Relaxed surfaces of CaZn2Sb2 (P-3m1)

Miller indices refer to the conventional cell with roughly a = 4.4 Å, c = 7.5 Å. A slab's termination, or an adsorbate's site, needn't be the most stable one. Unless it was free, the lattice is the bulk crystal's, which may come from another functional.

A (0001) slab (2 Ca, 4 Sb and 4 Zn atoms), relaxed in r2SCAN:
10
Lattice="4.4409 0 0 -2.2205 3.8459 0 0 0 27.9715" pbc="T T F"
Zn 2.22 1.282 7.893
Sb 0 2.564 8.167
Ca 0 0 10.259
Sb 2.22 1.282 12.186
Zn 0 2.564 13.002
Zn 2.22 1.282 14.97
Sb 0 2.564 15.785
Ca 0 0 17.712
Sb 2.22 1.282 19.805
Zn 0 2.564 20.078

A (10-11) slab (5 Ca, 10 Sb and 10 Zn atoms), relaxed in r2SCAN:
25
Lattice="4.4409 0 0 2.2205 8.3937 0 0 0 30.736" pbc="T T F"
Sb 4.441 0.516 8.173
Zn 2.22 1.886 8.203
Sb 2.22 4.434 8.62
Ca 4.441 6.721 8.66
Zn 4.441 3.303 9.659
Zn 4.441 0.1 10.85
Sb 4.441 7.192 11.732
Ca 2.22 4.867 11.922
Sb 4.441 2.553 12.206
Zn 2.22 1.263 12.975
Zn 4.441 6.725 14.376
Sb 2.22 5.402 15.108
Ca 4.441 3.107 15.368
Sb 2.22 0.813 15.628
Zn 2.22 7.883 16.36
Zn 2.22 4.951 17.761
Sb 4.441 3.661 18.53
Ca 2.22 1.347 18.814
Sb 2.22 7.416 19.004
Zn 4.441 6.114 19.886
Zn 4.441 2.912 21.077
Sb 2.22 1.78 22.116
Ca 2.22 7.887 22.076
Zn 2.22 4.328 22.533
Sb 4.441 5.698 22.563

A (10-12) slab (6 Ca, 12 Sb and 12 Zn atoms), relaxed in r2SCAN:
30
Lattice="4.4409 0 0 0 10.7158 0 0 0 29.3949" pbc="T T F"
Sb 2.22 2.93 7.349
Zn 0 1.85 8.114
Ca 0 5.09 8.062
Sb 2.22 7.419 8.294
Zn 0 8.697 8.725
Sb 0 0.155 10.186
Zn 2.22 9.363 10.526
Ca 2.22 2.516 10.603
Zn 2.22 6.219 10.741
Sb 0 4.755 11.207
Sb 2.22 8.1 12.867
Zn 0 6.627 13.23
Ca 0 10.384 13.38
Zn 0 3.454 13.564
Sb 2.22 1.95 13.79
Sb 0 5.351 15.605
Zn 2.22 3.847 15.831
Ca 2.22 7.633 16.015
Zn 2.22 0.675 16.165
Sb 0 9.917 16.528
Sb 2.22 2.547 18.188
Zn 0 1.082 18.654
Ca 0 4.785 18.792
Zn 0 8.654 18.869
Sb 2.22 7.147 19.209
Zn 2.22 9.32 20.669
Sb 0 10.598 21.101
Ca 2.22 2.211 21.333
Zn 2.22 5.451 21.281
Sb 0 4.371 22.045

A (10-13) slab (6 Ca, 12 Sb and 12 Zn atoms), relaxed in r2SCAN:
30
Lattice="4.4409 0 0 2.2205 13.7399 0 0 0 27.3118" pbc="T T F"
Sb 2.22 1.948 7.352
Zn 4.441 0.705 7.872
Ca 4.441 3.906 8.426
Sb 2.22 6.187 9.163
Sb 2.22 12.3 9.394
Zn 4.441 7.343 9.851
Zn 4.441 11.15 9.962
Ca 2.22 0.852 10.419
Zn 2.22 4.497 11.301
Sb 4.441 2.986 11.446
Zn 2.22 7.599 11.73
Sb 4.441 9.18 11.741
Ca 2.22 11.436 12.556
Zn 4.441 1.281 13.521
Sb 4.441 13.507 13.511
Zn 4.441 4.413 13.791
Sb 2.22 5.927 13.801
Ca 4.441 7.998 14.756
Sb 2.22 10.254 15.571
Zn 4.441 11.836 15.582
Sb 4.441 2.709 15.865
Zn 2.22 1.197 16.011
Ca 2.22 4.842 16.893
Zn 2.22 8.285 17.35
Zn 2.22 12.091 17.461
Sb 4.441 7.135 17.918
Sb 4.441 13.247 18.149
Ca 4.441 1.789 18.886
Zn 4.441 4.99 19.44
Sb 2.22 3.746 19.96
